Relaxed surfaces of Ti2CuGa5 (P4/mmm)

Miller indices refer to the conventional cell with roughly a = 3.9 Å, c = 7.7 Å. A slab's termination, or an adsorbate's site, needn't be the most stable one. Unless it was free, the lattice is the bulk crystal's, which may come from another functional.

A (112) slab (4 Cu, 20 Ga and 8 Ti atoms), relaxed in RPBE:
32
Lattice="5.6517 0 0 0 9.6678 0 0 0 21.7039" pbc="T T F"
Ga 1.385 0.642 7.104
Ga 4.267 0.642 7.104
Ga 2.826 3.105 7.193
Ga 1.406 5.622 7.216
Ga 4.246 5.622 7.216
Cu 0 7.996 7.403
Ti 2.826 7.964 7.507
Ti 0 3.143 7.615
Ga 0 1.483 9.645
Ga 1.425 8.743 9.607
Ga 4.227 8.743 9.607
Ga 1.453 4.046 9.728
Ga 4.199 4.046 9.728
Ti 0 6.393 9.674
Cu 2.826 6.362 9.711
Ti 2.826 1.545 9.846
Ti 0 9.531 11.858
Cu 0 4.714 11.993
Ti 2.826 4.682 12.03
Ga 1.373 7.029 11.976
Ga 4.279 7.029 11.976
Ga 1.401 2.332 12.097
Ga 4.251 2.332 12.097
Ga 2.826 9.592 12.059
Ti 2.826 7.933 14.089
Ti 0 3.112 14.197
Cu 2.826 3.08 14.301
Ga 1.42 5.454 14.488
Ga 4.231 5.454 14.488
Ga 0 7.971 14.511
Ga 1.441 0.766 14.6
Ga 4.211 0.766 14.6

A (112) slab with H added as an adsorbate (4 Cu, 20 Ga, 1 H and 8 Ti atoms), relaxed in RPBE with the first 16 atoms held:
33
Lattice="5.6517 0 0 0 9.6678 0 0 0 21.7039" pbc="T T F"
Ga 1.385 0.642 5.854
Ga 4.267 0.642 5.854
Ga 2.826 3.105 5.943
Ga 1.406 5.622 5.966
Ga 4.246 5.622 5.966
Cu 0 7.996 6.153
Ti 2.826 7.964 6.257
Ti 0 3.143 6.365
Ga 0 1.483 8.395
Ti 0 6.393 8.424
Ga 1.425 8.743 8.357
Ga 4.227 8.743 8.357
Ga 1.453 4.046 8.478
Ga 4.199 4.046 8.478
Cu 2.826 6.362 8.461
Ti 2.826 1.545 8.596
Ti 5.646 9.539 10.609
Ti 2.823 4.697 10.744
Ga 4.286 7.021 10.733
Ga 1.391 7.056 10.667
Cu 0.01 4.722 10.803
Ga 2.825 9.594 10.812
Ga 1.416 2.344 10.879
Ga 4.262 2.353 10.856
Ti 2.791 7.896 12.837
Ti 5.648 3.077 13.015
Cu 2.829 2.998 13.138
Ga 1.34 5.513 13.145
Ga 4.18 5.388 13.242
Ga 1.401 0.664 13.332
Ga 5.577 7.951 13.263
Ga 4.19 0.735 13.354
H 1.506 3.633 14.045

A (112) slab with H added as an adsorbate (4 Cu, 20 Ga, 1 H and 8 Ti atoms), relaxed in RPBE with the first 16 atoms held:
33
Lattice="5.6517 0 0 0 9.6678 0 0 0 21.7039" pbc="T T F"
Ga 1.385 0.642 5.854
Ga 4.267 0.642 5.854
Ga 2.826 3.105 5.943
Ga 1.406 5.622 5.966
Ga 4.246 5.622 5.966
Cu 0 7.996 6.153
Ti 2.826 7.964 6.257
Ti 0 3.143 6.365
Ga 0 1.483 8.395
Ti 0 6.393 8.424
Ga 1.425 8.743 8.357
Ga 4.227 8.743 8.357
Ga 1.453 4.046 8.478
Ga 4.199 4.046 8.478
Cu 2.826 6.362 8.461
Ti 2.826 1.545 8.596
Ti 5.646 9.551 10.6
Cu 0.009 4.703 10.7
Ga 4.24 7.069 10.681
Ga 1.411 2.343 10.834
Ga 4.246 2.329 10.844
Ti 2.853 4.706 10.811
Ga 1.342 7.015 10.758
Ga 2.808 9.587 10.817
Ti 0.014 3.061 12.936
Ti 2.798 7.887 12.876
Cu 2.84 3.042 13.069
Ga 4.4 5.447 13.081
Ga 1.49 5.272 13.24
Ga 5.558 8.063 13.211
Ga 1.44 0.736 13.353
Ga 4.184 0.769 13.375
H 2 6.671 14.156

A (112) slab with H added as an adsorbate (4 Cu, 20 Ga, 1 H and 8 Ti atoms), relaxed in RPBE with the first 16 atoms held:
33
Lattice="5.6517 0 0 0 9.6678 0 0 0 21.7039" pbc="T T F"
Ga 1.385 0.642 5.854
Ga 4.267 0.642 5.854
Ga 2.826 3.105 5.943
Ga 1.406 5.622 5.966
Ga 4.246 5.622 5.966
Cu 0 7.996 6.153
Ti 2.826 7.964 6.257
Ti 0 3.143 6.365
Ga 0 1.483 8.395
Ti 0 6.393 8.424
Ga 1.425 8.743 8.357
Ga 4.227 8.743 8.357
Ga 1.453 4.046 8.478
Ga 4.199 4.046 8.478
Cu 2.826 6.362 8.461
Ti 2.826 1.545 8.596
Ti 0 9.556 10.602
Cu 0 4.707 10.686
Ga 1.377 7.05 10.729
Ga 4.275 7.05 10.729
Ga 1.407 2.347 10.845
Ga 4.245 2.347 10.845
Ti 2.826 4.707 10.787
Ga 2.826 9.596 10.813
Ti 0 3.102 12.942
Ti 2.826 7.913 12.888
Cu 2.826 3.103 13.063
Ga 1.368 5.424 13.157
Ga 4.283 5.424 13.157
Ga 0 8.044 13.248
Ga 1.451 0.778 13.356
Ga 4.201 0.778 13.356
H 2.826 6.431 14.071
